Relaxed crystal structures

PbSn(AsO4)2 (C2/m), relaxed in r2SCAN:
{"group": "C2/m", "cell": {"a": 8.226, "b": 5.534, "c": 7.64, "beta": 93.06}, "sites": [["Pb", "2a", 0, 0, 0], ["Sn", "2c", 0, 0, 0.5], ["As", "4i", 0.3691, 0, 0.7176], ["O", "4i", 0.244, 0, 0.5359], ["O", "4i", 0.2976, 0, 0.9157], ["O", "8j", 0.011, 0.2487, 0.2985]]}

K2Lu2SnO6 (Cmcm), relaxed in r2SCAN:
{"group": "Cmcm", "cell": {"a": 9.859, "b": 5.722, "c": 12.609}, "sites": [["K", "8g", 0.1664, 0.161, 0.25], ["Lu", "8e", 0.3347, 0, 0], ["Sn", "4a", 0, 0, 0], ["O", "8f", 0, 0.3103, 0.0866], ["O", "16h", 0.1609, 0.8435, 0.0865]]}

SnRe2O9 (C2/c), relaxed in r2SCAN:
{"group": "C2/c", "cell": {"a": 12.336, "b": 10.276, "c": 7.48, "beta": 126.61}, "sites": [["Sn", "4a", 0, 0, 0], ["Re", "8f", 0.1819, 0.31, 0.2063], ["O", "4e", 0, 0.0476, 0.25], ["O", "8f", 0.0744, 0.4032, 0.9822], ["O", "8f", 0.1494, 0.3405, 0.3939], ["O", "8f", 0.1524, 0.1426, 0.6901], ["O", "8f", 0.1494, 0.1464, 0.1126]]}

CsLuSn2O6 (P63/mcm), relaxed in r2SCAN:
{"group": "P6_3/mcm", "cell": {"a": 5.583, "c": 14.634}, "sites": [["Cs", "2a", 0, 0, 0.25], ["Lu", "2b", 0, 0, 0], ["Sn", "4d", "1/3", "2/3", 0], ["O", "12k", 0.3505, 0, 0.0719]]}

Rb2Hf2SnO7 (P-1), relaxed in r2SCAN:
{"group": "P-1", "cell": {"a": 8.447, "b": 8.491, "c": 7.619, "alpha": 118.35, "beta": 74.19, "gamma": 120.05}, "sites": [["Rb", "2i", 0.9857, 0.1816, 0.4404], ["Rb", "2i", 0.6062, 0.2973, 0.5102], ["Hf", "2i", 0.2753, 0.865, 0.0133], ["Hf", "2i", 0.4123, 0.2746, -0.0004], ["Sn", "2i", 0.1425, 0.4239, -0.0042], ["O", "2i", 0.2077, 0.343, 0.1693], ["O", "2i", 0.4628, 0.1579, 0.1565], ["O", "2i", 0.7216, 0.0188, 0.1679], ["O", "2i", 0.0439, 0.8499, 0.1765], ["O", "2i", 0.3288, 0.7235, 0.1458], ["O", "2i", 0.6138, 0.5881, 0.1585], ["O", "2i", 0.8984, 0.4447, 0.1582]]}

CsLuSn2O6 (Cmcm), relaxed in r2SCAN:
{"group": "Cmcm", "cell": {"a": 9.68, "b": 5.605, "c": 14.549}, "sites": [["Cs", "4c", 0, 0.6576, 0.25], ["Lu", "4a", 0, 0, 0], ["Sn", "8e", 0.3326, 0, 0], ["O", "8f", 0, 0.3528, 0.0721], ["O", "16h", 0.1749, 0.8228, 0.072]]}

Cs2Lu2Sn3O10 (Cmcm), relaxed in r2SCAN:
{"group": "Cmcm", "cell": {"a": 16.214, "b": 5.633, "c": 14.474}, "sites": [["Cs", "8g", 0.3756, 0.6463, 0.25], ["Lu", "8e", 0.3999, 0, 0], ["Sn", "4a", 0, 0, 0], ["Sn", "8e", 0.2002, 0, 0], ["O", "8f", 0, 0.3154, 0.073], ["O", "16h", 0.2063, 0.3236, 0.0727], ["O", "16h", 0.3993, 0.3517, 0.0729]]}

Cs2Lu2Sn3O10 (C2/m), relaxed in r2SCAN:
{"group": "C2/m", "cell": {"a": 5.634, "b": 16.213, "c": 7.422, "beta": 102.77}, "sites": [["Cs", "4h", 0.5, 0.3745, 0.5], ["Lu", "4g", 0, 0.3999, 0], ["Sn", "2a", 0, 0, 0], ["Sn", "4g", 0, 0.2001, 0], ["O", "4i", 0.7271, 0, 0.1459], ["O", "8j", 0.7187, 0.2064, 0.1454], ["O", "8j", 0.6907, 0.3993, 0.1457]]}

Cs5Lu3Sn8O23 (P-1), relaxed in r2SCAN:
{"group": "P-1", "cell": {"a": 14.083, "b": 14.742, "c": 8.871, "alpha": 122.66, "beta": 100.31, "gamma": 94.19}, "sites": [["Cs", "2i", 0.0714, 0.156, 0.4323], ["Cs", "2i", 0.1838, 0.9142, 0.4877], ["Cs", "2i", 0.1431, 0.6229, 0.4986], ["Cs", "2i", 0.3335, 0.4379, 0.4963], ["Cs", "2i", 0.4523, 0.132, 0.4986], ["Lu", "2i", 0.6953, 0.4769, -0.0043], ["Lu", "2i", 0.8734, 0.3539, 0.0223], ["Lu", "2i", 0.5647, 0.8239, -0.0081], ["Sn", "2i", 0.1688, 0.8737, -0.0013], ["Sn", "2i", 0.347, 0.7388, -0.0059], ["Sn", "2i", 0.523, 0.6098, 0.0012], ["Sn", "2i", 0.0411, 0.2088, -0.0061], ["Sn", "2i", 0.2111, 0.0828, -0.005], ["Sn", "2i", 0.3885, 0.9528, -0.0119], ["Sn", "2i", 0.7445, 0.705, 0.0227], ["Sn", "2i", 0.9156, 0.5711, 0.0136], ["O", "2i", 0.1194, 0.1638, 0.1459], ["O", "2i", 0.2821, 0.0197, 0.1435], ["O", "2i", 0.4472, 0.8895, 0.1393], ["O", "2i", 0.6308, 0.7579, 0.1557], ["O", "2i", 0.8086, 0.6372, 0.1582], ["O", "2i", 0.9859, 0.5062, 0.1526], ["O", "2i", 0.1499, 0.3625, 0.1303], ["O", "2i", 0.3132, 0.2333, 0.1295], ["O", "2i", 0.4993, 0.0988, 0.1485], ["O", "2i", 0.675, 0.9791, 0.1438], ["O", "2i", 0.849, 0.8536, 0.1644], ["O", "2i", 0.0159, 0.7173, 0.1434], ["O", "2i", 0.1858, 0.5762, 0.1336], ["O", "2i", 0.3662, 0.4405, 0.1368], ["O", "2i", 0.5457, 0.3311, 0.1493], ["O", "2i", 0.7144, 0.1941, 0.1499], ["O", "2i", 0.8719, 0.0722, 0.1652], ["O", "2i", 0.0756, 0.9214, 0.1659], ["O", "2i", 0.2403, 0.8038, 0.1316], ["O", "2i", 0.4163, 0.6791, 0.1445], ["O", "2i", 0.5767, 0.5424, 0.1465], ["O", "2i", 0.7537, 0.4091, 0.1571], ["O", "2i", 0.9391, 0.2743, 0.1567]]}
